Relaxed point defects in RbK3Se4 (C2)

Each is one defect in a periodic cell, named by the atoms that it adds and removes. Nearby atoms may have rearranged, and its site needn't be the most stable one. Unless it was free, the lattice is the bulk crystal's, which may come from another functional.

One interstitial H atom (HK18Rb6Se24, charge +1), loosely relaxed in r2SCAN+rVV10:
49
Lattice="0.238 -9.3976 6.4809 0.238 9.3976 6.4809 -13.4031 4.6988 -0.0501" pbc="T T T"
Se -11.179 3.745 1.046
Se -6.622 0.878 2.712
Se -11.187 5.549 2.667
K -4.367 3.257 3.19
K -8.871 -1.499 3.252
K -4.34 -1.413 3.333
K -8.856 3.403 3.273
K 0.092 -1.471 3.503
K -0.022 3.346 3.477
Se -2.161 0.831 4.11
Se -10.985 0.862 4.091
H -6.307 4.975 4.535
Se -2.059 8.605 5.482
Se -6.497 3.918 5.59
Se -11.066 8.584 5.608
Se -10.887 -0.919 5.75
Se -2.183 -0.895 5.828
K -8.762 6.254 6.232
Rb -8.5 1.338 6.295
Rb -4.187 -3.568 6.375
Rb -4.122 6.174 6.391
K -8.754 -3.541 6.479
Rb -13.147 -3.361 6.537
Rb 0.231 1.325 6.518
K -4.199 1.561 6.515
K -4.271 10.754 6.46
K -13.091 1.324 6.611
K 0.166 6.226 6.561
Rb -8.721 10.702 6.571
Se -10.781 3.782 7.161
Se -1.902 3.852 7.373
Se -1.88 -5.645 7.46
Se -6.37 8.5 7.541
Se -6.415 -1.128 7.6
Se -10.751 5.569 8.805
Se -6.367 0.791 9.041
Se -1.915 -3.836 9.078
Se -6.481 -3.021 9.051
Se -1.895 5.598 9.053
K -9.195 -1.154 9.246
K -3.669 -1.161 9.293
K -8.616 3.308 9.622
K -13.008 3.389 9.616
K -4.075 3.317 9.703
K -12.924 8.084 9.65
Se -1.748 1.081 10.437
Se -6.36 5.533 10.425
Se -10.93 1.059 10.558
Se -6.34 3.647 11.94

One interstitial H atom (HK18Rb6Se24, charge -1), loosely relaxed in r2SCAN+rVV10:
49
Lattice="0.238 -9.3976 6.4809 0.238 9.3976 6.4809 -13.4031 4.6988 -0.0501" pbc="T T T"
Se -11.017 3.905 1.021
Se -6.616 0.881 2.431
Se -11.098 5.677 2.679
K -4.415 -1.383 3.244
K -13.277 3.294 3.211
K -8.777 -1.426 3.272
K 0.086 3.407 3.288
K -4.537 3.32 3.445
Se -6.608 5.755 3.419
K -8.741 3.373 3.53
Se -11.054 0.921 3.895
Se -2.156 0.851 3.922
Se -11.137 -0.951 5.434
Se -11.003 8.646 5.429
Se -2.051 8.603 5.438
Se -2.082 -0.956 5.566
Rb -4.282 6.054 6.103
Se -6.503 3.544 6.215
Rb -13.123 6.085 6.213
K -8.561 6.095 6.177
K -13.136 10.967 6.279
K 0.13 -3.365 6.468
Rb -8.737 10.809 6.482
K -4.207 10.84 6.453
Rb 0.23 -8.032 6.551
K -3.996 1.396 6.64
Rb -8.994 1.217 6.709
Rb -4.455 -3.382 6.859
K -8.241 -3.447 7.033
Se -10.877 3.885 7.144
Se -1.862 3.914 7.145
Se -6.364 -0.578 7.224
Se -6.398 8.504 7.257
H -6.465 2.608 7.408
Se -2 -5.58 7.562
Se -10.815 5.698 8.749
Se -1.891 5.706 8.773
Se -6.34 0.954 9.116
Se -1.893 -3.751 9.162
K 0.339 -1.268 9.539
K -8.484 3.527 9.503
K -4.177 3.495 9.495
K -13.046 8.109 9.473
K -8.481 -1.3 9.684
K -4.195 -1.283 9.675
Se -10.779 1.02 10.238
Se -1.859 1.028 10.316
Se -6.323 5.682 10.607
Se -6.252 3.691 11.956

One interstitial H atom (HK18Rb6Se24, atomic moments summing to 0.6 μB), loosely relaxed in r2SCAN+rVV10:
49
Lattice="0.238 -9.3976 6.4809 0.238 9.3976 6.4809 -13.4031 4.6988 -0.0501" pbc="T T T"
Se -11.085 3.846 1.036
Se -6.614 0.855 2.605
Se -11.121 5.63 2.678
Se -6.615 6.012 3.112
K -8.828 -1.493 3.216
K -4.364 -1.42 3.253
K -4.458 3.367 3.261
K 0.124 -1.423 3.406
K -8.784 3.403 3.363
K 0.042 3.377 3.403
Se -2.169 0.845 3.985
Se -11.004 0.869 3.952
H -6.532 4.709 4.663
Se -2.029 8.581 5.526
Se -10.999 -0.959 5.559
Se -11.04 8.598 5.589
Se -2.153 -0.926 5.668
Se -6.514 3.665 5.858
Rb -4.229 6.103 6.229
K -8.679 6.157 6.17
Rb 0.199 1.347 6.421
K 0.229 -3.37 6.528
Rb -8.722 1.256 6.462
K -4.208 1.419 6.506
K -4.223 10.788 6.508
K -13.161 10.93 6.455
Rb 0.239 -8.042 6.601
Rb -4.32 -3.453 6.593
Rb -8.74 10.751 6.574
K -8.521 -3.424 6.716
Se -10.854 3.807 7.123
Se -1.911 3.876 7.271
Se -6.384 8.509 7.396
Se -1.935 -5.598 7.479
Se -6.368 -0.859 7.454
Se -10.789 5.613 8.738
Se -1.896 5.64 8.932
Se -1.889 -3.786 9.093
Se -6.353 0.907 9.06
K -3.915 -1.206 9.545
K -8.569 3.394 9.547
K -8.785 -1.213 9.568
K -13.02 3.384 9.584
K -4.091 3.365 9.637
K -12.981 8.078 9.565
Se -1.783 1.029 10.437
Se -10.854 1.013 10.45
Se -6.342 5.586 10.485
Se -6.311 3.67 11.956
